Relaxed structures from a DFT study of the etch step (*N)2SiF2 + HF(g) → (*N)SiF3 + *NH (HF breaking the Si-N back bond; once the site has reacted with 1 HF) on amorphous Si3N4 with 4.3 NH2 and 4.3 NH per nm²

They can include metastable forms, forms that only their symmetry keeps from distorting, and reference structures, such as a clean host or a free molecule. Many lattices were held, and may come from another functional. Learned potentials proposed many of the starting structures, and made any amorphous part.

A slab (3 F, 28 H, 45 N and 31 Si atoms), relaxed in r2SCAN+rVV10 with the first 39 atoms held:
107
Lattice="10.7284 0 0 0.5929 10.8538 0 0 0 25" pbc="T T F"
H 2.188 4.547 6
H 5.754 2.33 6.18
H 10.494 4.261 6.169
H 3.997 7.335 6.398
H 6.981 8.052 6.418
H 3.483 2.948 6.589
H 6.258 10.457 6.727
H 5.228 4.859 6.786
Si 1.007 4.577 6.898
H 1.956 8.568 7.009
H 10.335 1.802 7.179
N 3.734 6.919 7.282
Si 5.192 1.868 7.478
N 3.711 2.662 7.536
N 8.811 6.255 7.483
H 2.967 10.382 7.474
N 5.474 0.144 7.553
H 8.732 0.884 7.606
H 11.187 8.916 7.608
N 0.959 6.191 7.706
Si 7.428 7.49 7.714
N 8.138 0.096 7.828
Si 4.791 5.75 7.882
Si 2.231 7.385 7.867
N 10.335 8.554 8.019
N 1.193 3.546 8.275
Si 10.277 6.88 8.401
N 3.258 10.443 8.433
Si 10.619 2.415 8.501
N 6.178 6.616 8.522
Si 6.697 0.455 8.707
N 6.376 2.136 8.839
Si 2.889 3.427 8.774
Si 9.291 9.658 8.783
Si 8.696 4.95 8.914
N 7.897 8.588 8.904
N 9.094 3.269 8.985
N 3.942 4.813 9.137
N 2.371 7.853 9.543
N 0.539 1.137 9.544
Si 2.251 0.78 9.617
Si 3.496 9.248 9.628
Si 7.491 3.031 9.84
N 9.812 5.958 9.773
N 7.281 4.741 9.898
N 3.002 2.284 10.041
N 4.997 8.632 10.002
Si 6.653 8.918 10.049
Si 6.451 6.212 10.214
N 7.115 10.532 10.348
N 9.653 10.534 10.313
Si 3.963 5.11 10.832
N 3.445 10.562 10.797
Si 10.536 0.275 10.886
H 0.343 3.708 11.036
Si 2.011 7.049 11.138
N 7.073 7.594 11.1
N 5.054 6.298 11.234
Si 10.081 5.747 11.437
N 7.754 2.417 11.45
N 4.767 3.774 11.49
N 2.415 5.351 11.495
Si 8.441 10.326 11.513
Si 3.772 2.456 11.551
Si 4.722 7.951 11.622
N 0.975 9.717 11.614
N 10.345 4.052 11.657
N 0.397 7.094 11.653
N 3.058 8.04 12.136
N 4.774 1.251 12.215
N 10.551 1.419 12.224
Si 9.371 2.76 12.259
Si 4.383 10.705 12.254
H 5.239 3.987 12.368
Si 10.664 8.569 12.391
N 8.985 8.863 12.367
Si 6.473 1.743 12.549
N 8.81 6.047 12.543
Si 7.956 7.502 12.548
N 5.277 9.291 12.594
N 2.492 2.792 12.837
Si 2.147 9.389 12.837
N 7.42 0.372 12.913
H 8.627 5.325 13.234
N 2.344 0.03 13.291
Si 1.249 1.439 13.257
Si 2.371 4.708 13.279
H 5.816 9.143 13.443
F 3.796 5.404 13.628
H 3.068 2.599 13.671
F 1.037 5.488 13.703
H 7.925 10.654 13.742
N 6.201 2.855 13.82
N 8.996 3.246 13.877
N 0.882 8.78 13.856
N 7.026 7.619 14.01
H 6.921 3.485 14.143
H 6.292 6.928 14.14
H 9.874 3.463 14.347
H 8.573 2.509 14.433
H 5.431 2.757 14.463
H 1.02 8.021 14.512
N 0.741 1.877 14.821
F 2.421 4.063 14.856
H 7.589 7.64 14.853
H 0.218 1.175 15.328
H 1.389 2.371 15.421

A slab (3 F, 28 H, 45 N and 31 Si atoms), relaxed in r2SCAN+rVV10 with the first 39 atoms held:
107
Lattice="10.7284 0 0 0.5929 10.8538 0 0 0 25" pbc="T T F"
H 2.188 4.547 6
H 5.754 2.33 6.18
H 10.494 4.261 6.169
H 3.997 7.335 6.398
H 6.981 8.052 6.418
H 3.483 2.948 6.589
H 6.258 10.457 6.727
H 5.228 4.859 6.786
Si 1.007 4.577 6.898
H 1.956 8.568 7.009
H 10.335 1.802 7.179
N 3.734 6.919 7.282
Si 5.192 1.868 7.478
N 3.711 2.662 7.536
N 8.811 6.255 7.483
H 2.967 10.382 7.474
N 5.474 0.144 7.553
H 8.732 0.884 7.606
H 11.187 8.916 7.608
N 0.959 6.191 7.706
Si 7.428 7.49 7.714
N 8.138 0.096 7.828
Si 4.791 5.75 7.882
Si 2.231 7.385 7.867
N 10.335 8.554 8.019
N 1.193 3.546 8.275
Si 10.277 6.88 8.401
N 3.258 10.443 8.433
Si 10.619 2.415 8.501
N 6.178 6.616 8.522
Si 6.697 0.455 8.707
N 6.376 2.136 8.839
Si 2.889 3.427 8.774
Si 9.291 9.658 8.783
Si 8.696 4.95 8.914
N 7.897 8.588 8.904
N 9.094 3.269 8.985
N 3.942 4.813 9.137
N 2.371 7.853 9.543
N 0.537 1.125 9.54
Si 2.254 0.794 9.615
Si 3.499 9.27 9.644
Si 7.499 3.02 9.844
N 9.814 5.976 9.781
N 7.287 4.737 9.904
N 3.013 2.285 10.026
N 4.996 8.627 9.99
Si 6.653 8.924 10.043
Si 6.459 6.205 10.213
N 7.125 10.53 10.344
N 9.664 10.504 10.309
Si 3.992 5.084 10.843
N 3.439 10.582 10.81
Si 10.551 0.236 10.884
Si 2.002 7.14 11.112
N 7.061 7.595 11.096
H 0.416 3.675 11.157
N 5.071 6.278 11.257
N 7.769 2.388 11.441
Si 10.067 5.709 11.437
N 4.718 3.737 11.522
Si 8.451 10.315 11.507
Si 3.715 2.407 11.595
N 10.311 4.019 11.624
N 2.477 5.472 11.565
Si 4.751 7.951 11.609
N 0.985 9.649 11.597
N 0.425 7.017 11.765
N 3.083 8.072 12.094
N 4.798 1.219 12.205
N 10.549 1.35 12.228
Si 9.397 2.69 12.25
Si 4.385 10.686 12.284
H 5.211 3.933 12.393
Si 10.653 8.55 12.418
N 8.983 8.834 12.353
Si 6.476 1.711 12.544
N 8.794 6.024 12.539
Si 7.947 7.489 12.54
N 5.308 9.273 12.584
N 2.413 2.551 12.741
N 7.446 0.353 12.91
Si 2.143 9.344 12.864
H 8.492 5.267 13.142
Si 1.281 1.325 13.268
Si 2.351 5.257 13.273
H 5.844 9.128 13.434
N 2.958 10.76 13.36
H 2.913 2.691 13.623
H 7.974 10.645 13.748
N 6.239 2.841 13.806
N 9.062 3.165 13.888
F 1.054 4.611 13.921
F 3.633 4.572 13.943
N 0.842 8.804 13.87
N 7.042 7.606 14.017
H 7.038 3.33 14.189
H 9.831 3.727 14.237
F 2.39 6.579 14.158
H 6.332 6.899 14.18
H 5.46 2.757 14.44
H 8.909 2.394 14.529
H 0.949 8.115 14.599
H 7.626 7.659 14.844
N 0.85 1.586 14.898
H 0.534 2.471 15.256
H 1.348 1.048 15.59

A slab (3 F, 28 H, 45 N and 31 Si atoms), relaxed in r2SCAN+rVV10 with the first 39 atoms held:
107
Lattice="10.7284 0 0 0.5929 10.8538 0 0 0 25" pbc="T T F"
H 2.188 4.547 6
H 5.754 2.33 6.18
H 10.494 4.261 6.169
H 3.997 7.335 6.398
H 6.981 8.052 6.418
H 3.483 2.948 6.589
H 6.258 10.457 6.727
H 5.228 4.859 6.786
Si 1.007 4.577 6.898
H 1.956 8.568 7.009
H 10.335 1.802 7.179
N 3.734 6.919 7.282
Si 5.192 1.868 7.478
N 3.711 2.662 7.536
N 8.811 6.255 7.483
H 2.967 10.382 7.474
N 5.474 0.144 7.553
H 8.732 0.884 7.606
H 11.187 8.916 7.608
N 0.959 6.191 7.706
Si 7.428 7.49 7.714
N 8.138 0.096 7.828
Si 4.791 5.75 7.882
Si 2.231 7.385 7.867
N 10.335 8.554 8.019
N 1.193 3.546 8.275
Si 10.277 6.88 8.401
N 3.258 10.443 8.433
Si 10.619 2.415 8.501
N 6.178 6.616 8.522
Si 6.697 0.455 8.707
N 6.376 2.136 8.839
Si 2.889 3.427 8.774
Si 9.291 9.658 8.783
Si 8.696 4.95 8.914
N 7.897 8.588 8.904
N 9.094 3.269 8.985
N 3.942 4.813 9.137
N 2.371 7.853 9.543
Si 2.256 0.788 9.621
N 0.539 1.144 9.559
Si 3.494 9.258 9.621
Si 7.486 3.028 9.846
N 9.804 5.978 9.781
N 7.282 4.744 9.903
N 3.042 2.269 10.017
N 4.992 8.63 9.98
Si 6.649 8.931 10.039
Si 6.448 6.213 10.219
N 7.111 10.538 10.341
N 9.649 10.532 10.311
Si 3.97 5.106 10.812
N 3.43 10.548 10.801
Si 10.527 0.274 10.901
H 0.222 3.696 10.932
Si 1.992 7.088 11.133
N 7.021 7.617 11.125
N 5.042 6.291 11.245
N 2.392 5.382 11.412
Si 10.041 5.747 11.447
N 7.732 2.409 11.45
N 4.687 3.777 11.543
Si 8.435 10.334 11.512
Si 3.683 2.451 11.614
N 10.297 4.045 11.626
Si 4.761 7.963 11.602
N 0.974 9.686 11.595
N 0.403 7.052 11.736
N 4.747 1.256 12.212
N 3.069 8.017 12.177
N 10.501 1.389 12.252
Si 9.346 2.736 12.266
N 8.985 8.858 12.349
Si 4.37 10.714 12.262
H 5.164 4.001 12.413
Si 10.657 8.565 12.413
Si 6.435 1.741 12.551
N 8.775 6.059 12.552
Si 7.93 7.523 12.571
N 5.274 9.303 12.583
N 2.326 2.778 12.691
Si 2.134 9.425 12.845
N 7.384 0.366 12.907
Si 2.204 4.482 12.902
Si 1.272 1.49 13.242
H 8.559 5.314 13.211
N 2.336 0.044 13.288
H 5.814 9.178 13.435
H 7.892 10.655 13.742
N 6.178 2.821 13.847
F 0.992 4.95 13.811
F 3.432 4.901 13.847
H 3.528 7.484 13.79
N 8.982 3.263 13.871
N 0.878 8.81 13.863
N 7.035 7.688 14.036
H 6.841 3.52 14.144
H 6.174 7.178 14.208
H 5.297 2.851 14.336
H 9.856 3.484 14.348
H 8.508 2.574 14.446
H 1.013 8.121 14.591
F 3.894 7.494 14.679
N 0.747 1.899 14.823
H 7.596 7.669 14.879
H 10.751 1.296 15.193
H 1.49 1.965 15.508

A slab (3 F, 28 H, 45 N and 31 Si atoms), relaxed in r2SCAN+rVV10 with the first 39 atoms held:
107
Lattice="10.7284 0 0 0.5929 10.8538 0 0 0 25" pbc="T T F"
H 2.188 4.547 6
H 5.754 2.33 6.18
H 10.494 4.261 6.169
H 3.997 7.335 6.398
H 6.981 8.052 6.418
H 3.483 2.948 6.589
H 6.258 10.457 6.727
H 5.228 4.859 6.786
Si 1.007 4.577 6.898
H 1.956 8.568 7.009
H 10.335 1.802 7.179
N 3.734 6.919 7.282
Si 5.192 1.868 7.478
N 3.711 2.662 7.536
N 8.811 6.255 7.483
H 2.967 10.382 7.474
N 5.474 0.144 7.553
H 8.732 0.884 7.606
H 11.187 8.916 7.608
N 0.959 6.191 7.706
Si 7.428 7.49 7.714
N 8.138 0.096 7.828
Si 4.791 5.75 7.882
Si 2.231 7.385 7.867
N 10.335 8.554 8.019
N 1.193 3.546 8.275
Si 10.277 6.88 8.401
N 3.258 10.443 8.433
Si 10.619 2.415 8.501
N 6.178 6.616 8.522
Si 6.697 0.455 8.707
N 6.376 2.136 8.839
Si 2.889 3.427 8.774
Si 9.291 9.658 8.783
Si 8.696 4.95 8.914
N 7.897 8.588 8.904
N 9.094 3.269 8.985
N 3.942 4.813 9.137
N 2.371 7.853 9.543
Si 2.255 0.788 9.622
N 0.537 1.138 9.553
Si 3.499 9.258 9.629
Si 7.49 3.028 9.843
N 9.809 5.973 9.778
N 7.28 4.741 9.9
N 3.019 2.283 10.038
N 4.994 8.624 10.001
Si 6.652 8.919 10.049
Si 6.452 6.214 10.219
N 7.111 10.531 10.345
N 9.65 10.524 10.315
Si 3.975 5.113 10.814
N 3.441 10.558 10.799
Si 10.53 0.269 10.898
H 0.237 3.699 10.906
Si 1.987 7.097 11.127
N 7.072 7.594 11.102
N 5.05 6.298 11.253
N 7.749 2.413 11.447
N 2.387 5.382 11.402
Si 10.052 5.743 11.44
Si 8.434 10.329 11.516
Si 3.698 2.453 11.619
N 4.684 3.787 11.553
N 10.329 4.044 11.618
Si 4.714 7.958 11.626
N 0.969 9.691 11.612
N 0.399 7.056 11.733
N 3.05 8.034 12.145
N 4.759 1.257 12.216
N 10.522 1.398 12.24
Si 9.366 2.743 12.256
Si 4.38 10.711 12.264
H 5.179 3.985 12.424
Si 10.656 8.566 12.422
N 8.98 8.86 12.376
N 8.786 6.037 12.547
Si 6.454 1.751 12.553
Si 7.947 7.503 12.557
N 5.273 9.29 12.594
N 2.381 2.785 12.787
Si 2.142 9.402 12.848
N 7.396 0.371 12.909
Si 2.206 4.522 12.907
H 8.604 5.307 13.231
N 2.34 0.032 13.286
Si 1.264 1.465 13.256
H 5.803 9.139 13.448
H 7.909 10.666 13.748
N 6.21 2.882 13.803
F 0.981 4.955 13.816
F 3.417 5 13.846
N 9.025 3.269 13.867
N 0.88 8.799 13.873
N 7.027 7.629 14.022
H 6.937 3.513 14.101
H 6.328 6.912 14.191
H 3.281 2.583 14.319
H 9.905 3.486 14.333
H 8.561 2.575 14.444
H 5.452 2.771 14.465
H 1.012 8.08 14.572
N 0.73 1.847 14.837
H 7.593 7.718 14.858
H 10.693 1.272 15.168
F 3.664 2.406 15.182
H 1.465 1.855 15.536

A slab (3 F, 28 H, 45 N and 31 Si atoms), relaxed in r2SCAN+rVV10 with the first 39 atoms held:
107
Lattice="10.7284 0 0 0.5929 10.8538 0 0 0 25" pbc="T T F"
H 2.188 4.547 6
H 5.754 2.33 6.18
H 10.494 4.261 6.169
H 3.997 7.335 6.398
H 6.981 8.052 6.418
H 3.483 2.948 6.589
H 6.258 10.457 6.727
H 5.228 4.859 6.786
Si 1.007 4.577 6.898
H 1.956 8.568 7.009
H 10.335 1.802 7.179
N 3.734 6.919 7.282
Si 5.192 1.868 7.478
N 3.711 2.662 7.536
N 8.811 6.255 7.483
H 2.967 10.382 7.474
N 5.474 0.144 7.553
H 8.732 0.884 7.606
H 11.187 8.916 7.608
N 0.959 6.191 7.706
Si 7.428 7.49 7.714
N 8.138 0.096 7.828
Si 4.791 5.75 7.882
Si 2.231 7.385 7.867
N 10.335 8.554 8.019
N 1.193 3.546 8.275
Si 10.277 6.88 8.401
N 3.258 10.443 8.433
Si 10.619 2.415 8.501
N 6.178 6.616 8.522
Si 6.697 0.455 8.707
N 6.376 2.136 8.839
Si 2.889 3.427 8.774
Si 9.291 9.658 8.783
Si 8.696 4.95 8.914
N 7.897 8.588 8.904
N 9.094 3.269 8.985
N 3.942 4.813 9.137
N 2.371 7.853 9.543
Si 2.251 0.791 9.617
N 0.536 1.142 9.556
Si 3.488 9.26 9.632
Si 7.487 3.029 9.844
N 9.806 5.976 9.78
N 7.279 4.744 9.898
N 3.038 2.271 10.019
N 4.992 8.659 10.037
Si 6.655 8.923 10.04
Si 6.445 6.213 10.221
N 7.109 10.533 10.345
N 9.648 10.532 10.31
Si 3.965 5.105 10.811
N 3.411 10.555 10.804
Si 10.527 0.27 10.902
H 0.225 3.695 10.931
Si 1.986 7.087 11.139
N 7.024 7.613 11.117
N 5.035 6.291 11.235
N 7.731 2.411 11.447
N 2.384 5.377 11.408
Si 10.036 5.744 11.446
N 4.684 3.778 11.547
Si 8.434 10.331 11.511
Si 3.684 2.448 11.614
N 10.297 4.042 11.625
Si 4.764 7.95 11.638
N 0.965 9.678 11.598
N 0.395 7.051 11.741
N 4.749 1.242 12.192
N 3.06 8.006 12.193
N 10.508 1.388 12.251
Si 9.347 2.733 12.264
N 8.961 8.852 12.344
Si 4.363 10.707 12.254
H 5.16 4.013 12.414
Si 10.637 8.564 12.419
Si 6.436 1.736 12.546
N 8.762 6.041 12.542
Si 7.914 7.504 12.578
N 2.337 2.776 12.704
N 5.265 9.284 12.679
N 7.403 0.376 12.905
Si 2.202 4.484 12.902
Si 2.119 9.418 12.855
Si 1.276 1.487 13.246
H 8.549 5.276 13.179
N 2.339 0.033 13.295
H 5.095 9.07 13.662
H 7.892 10.66 13.733
F 0.985 4.938 13.812
F 3.421 4.94 13.846
N 6.168 2.8 13.853
N 8.976 3.261 13.868
H 3.413 7.504 13.895
N 0.852 8.821 13.868
N 7.008 7.417 14.025
H 6.818 3.515 14.14
H 5.272 2.85 14.312
H 9.848 3.479 14.349
H 8.497 2.572 14.438
H 6.638 8.218 14.508
H 0.977 8.154 14.617
H 7.275 6.704 14.688
N 0.744 1.892 14.824
F 3.641 7.724 14.799
H 10.745 1.289 15.191
H 1.481 1.964 15.515

A slab (3 F, 28 H, 45 N and 31 Si atoms), relaxed in r2SCAN+rVV10 with the first 39 atoms held:
107
Lattice="10.7284 0 0 0.5929 10.8538 0 0 0 25" pbc="T T F"
H 2.188 4.547 6
H 5.754 2.33 6.18
H 10.494 4.261 6.169
H 3.997 7.335 6.398
H 6.981 8.052 6.418
H 3.483 2.948 6.589
H 6.258 10.457 6.727
H 5.228 4.859 6.786
Si 1.007 4.577 6.898
H 1.956 8.568 7.009
H 10.335 1.802 7.179
N 3.734 6.919 7.282
Si 5.192 1.868 7.478
N 3.711 2.662 7.536
N 8.811 6.255 7.483
H 2.967 10.382 7.474
N 5.474 0.144 7.553
H 8.732 0.884 7.606
H 11.187 8.916 7.608
N 0.959 6.191 7.706
Si 7.428 7.49 7.714
N 8.138 0.096 7.828
Si 4.791 5.75 7.882
Si 2.231 7.385 7.867
N 10.335 8.554 8.019
N 1.193 3.546 8.275
Si 10.277 6.88 8.401
N 3.258 10.443 8.433
Si 10.619 2.415 8.501
N 6.178 6.616 8.522
Si 6.697 0.455 8.707
N 6.376 2.136 8.839
Si 2.889 3.427 8.774
Si 9.291 9.658 8.783
Si 8.696 4.95 8.914
N 7.897 8.588 8.904
N 9.094 3.269 8.985
N 3.942 4.813 9.137
N 2.371 7.853 9.543
Si 2.257 0.789 9.62
N 0.538 1.145 9.563
Si 3.497 9.259 9.629
Si 7.488 3.028 9.844
N 9.81 5.971 9.779
N 7.281 4.742 9.901
N 3.041 2.273 10.019
N 4.992 8.625 10.002
Si 6.65 8.92 10.048
Si 6.452 6.215 10.219
N 7.11 10.532 10.345
N 9.65 10.525 10.317
Si 3.977 5.113 10.815
N 3.434 10.557 10.801
Si 10.529 0.271 10.907
H 0.215 3.691 10.901
Si 1.985 7.103 11.129
N 7.072 7.595 11.101
N 5.051 6.299 11.257
N 2.392 5.392 11.408
Si 10.047 5.743 11.442
N 7.738 2.414 11.452
Si 8.433 10.331 11.516
Si 3.685 2.452 11.615
N 4.678 3.786 11.558
N 10.321 4.041 11.625
Si 4.713 7.96 11.626
N 0.968 9.689 11.613
N 0.397 7.055 11.735
N 4.75 1.257 12.213
N 3.049 8.035 12.151
N 10.509 1.386 12.259
Si 9.359 2.734 12.266
Si 4.374 10.711 12.265
H 5.17 3.979 12.43
Si 10.654 8.567 12.424
N 8.979 8.862 12.379
Si 6.44 1.746 12.551
N 8.785 6.039 12.552
Si 7.945 7.505 12.556
N 5.271 9.291 12.594
N 2.325 2.782 12.691
N 7.387 0.369 12.91
Si 2.156 4.481 12.865
Si 2.14 9.405 12.851
H 8.592 5.305 13.229
N 2.34 0.031 13.294
Si 1.282 1.482 13.253
H 5.802 9.142 13.448
H 7.9 10.661 13.746
N 6.177 2.859 13.82
F 0.968 4.95 13.807
N 9.01 3.252 13.879
F 3.374 4.925 13.879
N 0.877 8.798 13.876
N 7.022 7.628 14.022
H 6.911 3.459 14.167
H 6.326 6.906 14.178
H 9.893 3.457 14.347
H 8.563 2.534 14.441
H 5.429 2.704 14.483
H 1.01 8.074 14.57
N 0.792 1.919 14.836
H 7.59 7.701 14.858
H 3.608 3.84 15.087
H 0.111 1.299 15.258
H 1.567 2.044 15.48
F 3.753 3.141 15.702
